Relaxed surfaces of TeCa3SeS (P63mc)

Miller indices refer to the conventional cell with roughly a = 4.2 Å, c = 21.1 Å. A slab's termination, or an adsorbate's site, needn't be the most stable one. Unless it was free, the lattice is the bulk crystal's, which may come from another functional.

A (10-10) slab (18 Ca, 6 S, 6 Se and 6 Te atoms), relaxed in r2SCAN+rVV10 with the first 20 atoms held:
36
Lattice="4.209 0 0 0 20.9173 0 0 0 29.6005" pbc="T T F"
Ca 0 1.96 12.37
S 0 6.926 12.37
Se 0 14.106 12.37
Ca 0 18.957 12.37
Se 2.105 3.648 13.585
Ca 2.105 8.498 13.585
Ca 2.105 12.418 13.585
S 2.105 17.385 13.585
Te 0 0.001 14.8
Ca 0 5.344 14.8
Te 0 10.459 14.8
Ca 0 15.802 14.8
Ca 2.105 1.96 16.015
S 2.105 6.926 16.015
Se 2.105 14.106 16.015
Ca 2.105 18.957 16.015
Se 0 3.648 17.23
Ca 0 8.498 17.23
Ca 0 12.418 17.23
S 0 17.385 17.23
Te 0 20.875 7.48
Ca 2.105 1.847 8.738
Ca 2.105 19.038 8.808
Se 0 3.654 9.951
S 0 17.38 10.064
Ca 2.105 5.267 11.219
Ca 2.105 15.877 11.24
Te 2.105 0.01 11.274
Te 2.105 10.469 18.326
Ca 2.105 5.418 18.36
Ca 2.105 15.725 18.382
S 0 6.922 19.537
Se 0 14.113 19.649
Ca 2.105 8.579 20.792
Ca 2.105 12.306 20.863
Te 0 10.416 22.121

A (10-11) slab (18 Ca, 6 S, 6 Se and 6 Te atoms), relaxed in r2SCAN+rVV10 with the first 21 atoms held:
36
Lattice="4.209 0 0 2.1045 21.2325 0 0 0 29.6459" pbc="T T F"
Ca 2.105 4.639 12.018
Ca 4.209 11.817 12.036
Ca 2.105 18.467 11.961
Ca 4.209 1.096 12.634
Te 2.105 9.678 12.896
S 4.209 16.71 12.888
S 4.209 5.989 13.487
Ca 2.105 14.942 13.814
Se 2.105 2.55 14.121
Se 4.209 13.062 14.72
Te 2.105 19.982 14.692
Ca 2.105 7.329 14.954
Ca 4.209 4.013 15.609
Ca 2.105 11.191 15.627
Ca 4.209 17.841 15.552
Ca 2.105 0.471 16.225
Te 4.209 9.053 16.487
S 2.105 16.084 16.479
S 2.105 5.363 17.078
Ca 4.209 14.316 17.405
Se 4.209 1.925 17.712
Te 2.105 21.187 7.468
Ca 4.209 19.124 8.483
Ca 2.105 1.623 9.051
S 2.105 17.319 9.429
Ca 4.209 15.581 10.321
Se 4.209 3.164 10.539
Se 2.105 13.68 11.125
Te 4.209 20.596 11.229
Se 2.105 12.482 18.428
Ca 4.209 6.787 18.496
Ca 2.105 3.413 18.965
Ca 4.209 10.589 19.132
Te 2.105 8.495 20.321
S 4.209 4.696 20.561
Ca 2.105 5.938 21.73

A (1 1 -2 12) slab (48 Ca, 16 S, 16 Se and 16 Te atoms), relaxed in r2SCAN+rVV10 with the first 48 atoms held:
96
Lattice="7.2902 0 0 0 32.7918 0 0 0 24.751" pbc="T T F"
Ca 1.215 0.559 10.195
Ca 6.075 16.955 10.195
S 4.86 14.331 10.327
S 2.43 30.727 10.327
Te 0 3.43 10.363
Te 0 19.826 10.363
Ca 1.215 6.301 10.529
Se 2.43 8.998 10.486
Ca 3.645 11.701 10.45
Ca 6.075 22.697 10.529
Se 4.86 25.394 10.486
Ca 3.645 28.097 10.45
Ca 2.43 15.334 11.537
Ca 4.86 31.73 11.537
Te 3.645 1.81 11.705
S 1.215 12.71 11.669
Te 3.645 18.206 11.705
S 6.075 29.106 11.669
Se 6.075 7.377 11.829
Ca 0 10.08 11.793
Se 1.215 23.773 11.829
Ca 0 26.476 11.793
Ca 4.86 4.68 11.871
Ca 2.43 21.076 11.871
Ca 6.075 13.713 12.88
Ca 1.215 30.109 12.88
Te 0 0.189 13.047
S 4.86 11.09 13.011
Te 0 16.585 13.047
S 2.43 27.486 13.011
Ca 3.645 8.459 13.135
Ca 3.645 24.855 13.135
Ca 1.215 3.059 13.214
Se 2.43 5.757 13.171
Ca 6.075 19.455 13.214
Se 4.86 22.152 13.171
Ca 2.43 12.092 14.222
Ca 4.86 28.488 14.222
S 1.215 9.469 14.354
Te 3.645 14.964 14.39
S 6.075 25.865 14.354
Te 3.645 31.36 14.39
Se 6.075 4.136 14.514
Ca 0 6.839 14.477
Se 1.215 20.532 14.514
Ca 0 23.234 14.477
Ca 4.86 1.438 14.556
Ca 2.43 17.834 14.556
Te 0.229 6.81 7.523
Te 7.061 23.206 7.523
Ca 1.498 3.807 7.73
Ca 5.792 20.203 7.73
S 2.567 1.142 7.768
Se 2.392 12.304 7.807
S 4.724 17.538 7.768
Se 4.898 28.7 7.807
Ca 1.17 9.696 8
Ca 3.488 14.975 7.987
Ca 6.121 26.092 8
Ca 3.802 31.371 7.987
Ca 4.822 2.096 8.967
Te 3.823 5.113 8.962
Ca 2.468 18.492 8.967
Te 3.467 21.509 8.962
S 1.207 15.917 9.09
S 6.084 32.313 9.09
Ca 5.061 7.899 9.17
Se 6.072 10.639 9.166
Ca 0.095 13.271 9.213
Ca 2.23 24.295 9.17
Se 1.218 27.035 9.166
Ca 7.196 29.667 9.213
S 4.825 7.877 15.61
Ca 5.878 10.509 15.563
S 2.466 24.273 15.61
Ca 1.413 26.905 15.563
Ca 3.573 5.289 15.699
Ca 3.717 21.685 15.699
Se 2.489 2.517 15.812
Te 7.142 13.275 15.786
Ca 6.132 16.268 15.82
Se 4.802 18.913 15.812
Te 0.148 29.671 15.786
Ca 1.158 32.664 15.82
Ca 2.48 8.74 16.731
Ca 4.81 25.136 16.731
Ca 0.201 3.594 16.932
S 1.302 6.213 16.92
Ca 7.089 19.99 16.932
S 5.989 22.609 16.92
Ca 2.2 14.526 17.064
Ca 5.09 30.922 17.064
Se 6.17 0.893 17.176
Te 3.453 11.59 17.244
Se 1.12 17.289 17.176
Te 3.837 27.986 17.244

A (10-12) slab (18 Ca, 6 S, 6 Se and 6 Te atoms), relaxed in r2SCAN+rVV10 with the first 18 atoms held:
36
Lattice="4.209 0 0 0 22.1513 0 0 0 28.6455" pbc="T T F"
Ca 0 10.927 12.099
S 0 4.941 12.587
Te 2.105 8.677 12.602
Te 0 19.753 12.602
Se 2.105 1.445 12.655
Ca 2.105 17.501 13.104
S 0 15.617 13.734
Ca 2.105 6.026 14.251
Ca 0 2.647 14.36
Ca 2.105 13.722 14.36
Ca 2.105 21.203 14.394
Se 0 11.721 14.95
Ca 2.105 9.727 15.541
S 2.105 3.741 16.029
Te 0 7.477 16.044
Te 2.105 18.553 16.044
Se 0 0.245 16.097
Ca 0 16.302 16.546
Ca 2.105 1.524 7.947
Te 2.105 20.919 8.914
Se 0 2.769 9.224
Ca 0 18.608 9.8
S 2.105 16.809 10.33
Ca 0 0.191 10.971
Ca 0 14.885 11.072
Ca 2.105 3.924 11.153
Se 2.105 12.914 11.453
S 2.105 14.414 17.137
Ca 2.105 1.421 17.553
Ca 0 4.905 17.659
Ca 0 12.561 17.653
Se 2.105 10.548 18.447
Ca 0 8.6 18.895
S 0 2.523 19.362
Te 2.105 6.32 19.725
Ca 2.105 3.559 20.656
